Relaxed structures: P-3m1 SnS2(0001) on Pnma CuSbS2(001)

2 cells of SnS2(0001) on 1 of CuSbS2(001), with [11-20] along [010]; the film is strained by +2.9% and −4.8% in the plane and +1.2% along its normal. The learned potential PET-MAD placed the film on the substrate, for up to three pairs of terminations. DFT then relaxed up to 6 Å on each side of the interface, with the rest of the substrate held and the rest of the film rigid, and the same atoms of each slab alone.

The interface (8 Cu, 32 S, 8 Sb and 8 Sn atoms), relaxed in r2SCAN+rVV10:
56
Lattice="3.7688 0 0 0 6.0424 0 0 0 64" pbc="T T F"
S 0.941 2.344 6.948
Cu 0.945 4.447 7.614
S 2.829 5.472 8.04
Sb 2.827 1.808 8.591
Sb 0.94 4.441 10.572
S 0.942 0.787 11.033
Cu 2.827 1.506 12.099
S 2.827 3.78 12.185
S 2.827 0.758 14.252
Cu 2.827 4.527 14.338
S 0.942 3.774 15.421
Sb 0.942 1.37 15.905
Sb 2.827 4.672 17.738
S 2.827 2.269 18.223
Cu 0.942 1.515 19.306
S 0.942 5.284 19.392
S 0.942 2.263 21.459
Cu 0.942 4.536 21.545
S 2.827 5.29 22.629
Sb 2.827 1.651 23.113
Sb 0.942 4.391 24.946
S 0.942 0.752 25.43
Cu 2.827 1.506 26.514
S 2.827 3.78 26.6
S 2.827 0.758 28.667
Cu 2.827 4.527 28.753
S 0.942 3.779 29.795
Sb 0.942 1.408 30.312
Sb 2.825 4.77 32.144
S 2.825 2.387 32.774
S 0.94 5.377 33.735
Cu 0.94 1.625 33.867
S 0.938 2.119 36.144
S 2.823 5.163 36.247
Sn 0.938 0.081 37.706
Sn 2.822 3.115 37.682
S 2.822 1.089 39.166
S 0.938 4.068 39.167
S 0.936 1.975 42.203
S 2.82 4.997 42.203
Sn 2.818 2.973 43.683
Sn 0.934 5.995 43.683
S 2.818 0.952 45.161
S 0.934 3.973 45.161
S 0.936 1.975 48.201
S 2.82 4.997 48.201
Sn 2.818 2.973 49.681
Sn 0.934 5.995 49.681
S 2.818 0.952 51.159
S 0.934 3.973 51.159
S 0.938 1.842 54.181
S 2.822 4.864 54.181
Sn 2.823 2.835 55.659
Sn 0.938 5.856 55.659
S 2.821 0.81 57.136
S 0.937 3.831 57.136

The strained slab of P-3m1 SnS2(0001) alone (16 S and 8 Sn atoms), relaxed in r2SCAN+rVV10:
24
Lattice="3.7688 0 0 0 6.0424 0 0 0 34.56" pbc="T T F"
S 0.936 2.122 6.827
S 2.819 5.143 6.828
Sn 0.935 0.098 8.304
Sn 2.821 3.118 8.305
S 2.819 1.089 9.782
S 0.935 4.111 9.782
S 0.931 1.97 12.8
S 2.816 4.991 12.8
Sn 2.814 2.968 14.28
Sn 0.93 5.989 14.28
S 2.814 0.946 15.757
S 0.929 3.967 15.757
S 0.931 1.97 18.797
S 2.816 4.991 18.797
Sn 2.814 2.968 20.277
Sn 0.93 5.989 20.277
S 2.814 0.946 21.755
S 0.929 3.967 21.755
S 0.933 1.837 24.777
S 2.818 4.858 24.777
Sn 2.818 2.829 26.255
Sn 0.934 5.85 26.255
S 2.817 0.804 27.733
S 0.933 3.826 27.733

The interface (8 Cu, 32 S, 8 Sb and 8 Sn atoms), relaxed in r2SCAN+rVV10:
56
Lattice="3.7688 0 0 0 6.0424 0 0 0 64" pbc="T T F"
Sb 0.948 4.495 6.74
S 0.947 0.781 7.119
Cu 2.834 1.495 8.187
S 2.831 3.757 8.317
S 2.822 0.765 10.353
Cu 2.826 4.528 10.452
S 0.942 3.774 11.511
Sb 0.942 1.37 11.995
Sb 2.827 4.672 13.828
S 2.827 2.269 14.312
Cu 0.942 1.515 15.396
S 0.942 5.284 15.482
S 0.942 2.263 17.548
Cu 0.942 4.536 17.635
S 2.827 5.29 18.718
Sb 2.827 1.651 19.202
Sb 0.942 4.391 21.035
S 0.942 0.752 21.52
Cu 2.827 1.506 22.603
S 2.827 3.78 22.689
S 2.827 0.758 24.756
Cu 2.827 4.527 24.842
S 0.942 3.774 25.926
Sb 0.942 1.37 26.41
Sb 2.827 4.672 28.243
S 2.827 2.269 28.727
Cu 0.942 1.517 29.826
S 0.942 5.285 29.894
S 0.931 2.315 31.948
Cu 0.936 4.579 32.053
S 2.82 5.265 33.088
Sb 2.815 1.555 33.518
S 0.899 0.734 36.36
S 2.78 3.765 36.379
Sn 0.896 2.772 37.857
Sn 2.781 5.781 37.871
S 2.781 1.778 39.331
S 0.896 4.804 39.341
S 0.881 0.849 42.371
S 2.766 3.871 42.371
Sn 0.88 2.873 43.851
Sn 2.764 5.894 43.851
S 2.764 1.873 45.329
S 0.88 4.894 45.329
S 0.881 0.849 48.369
S 2.766 3.871 48.369
Sn 0.88 2.873 49.849
Sn 2.764 5.894 49.849
S 2.764 1.873 51.327
S 0.88 4.894 51.327
S 0.884 0.983 54.349
S 2.768 4.004 54.349
Sn 0.884 3.011 55.827
Sn 2.768 6.032 55.827
S 2.767 2.015 57.304
S 0.883 5.036 57.304
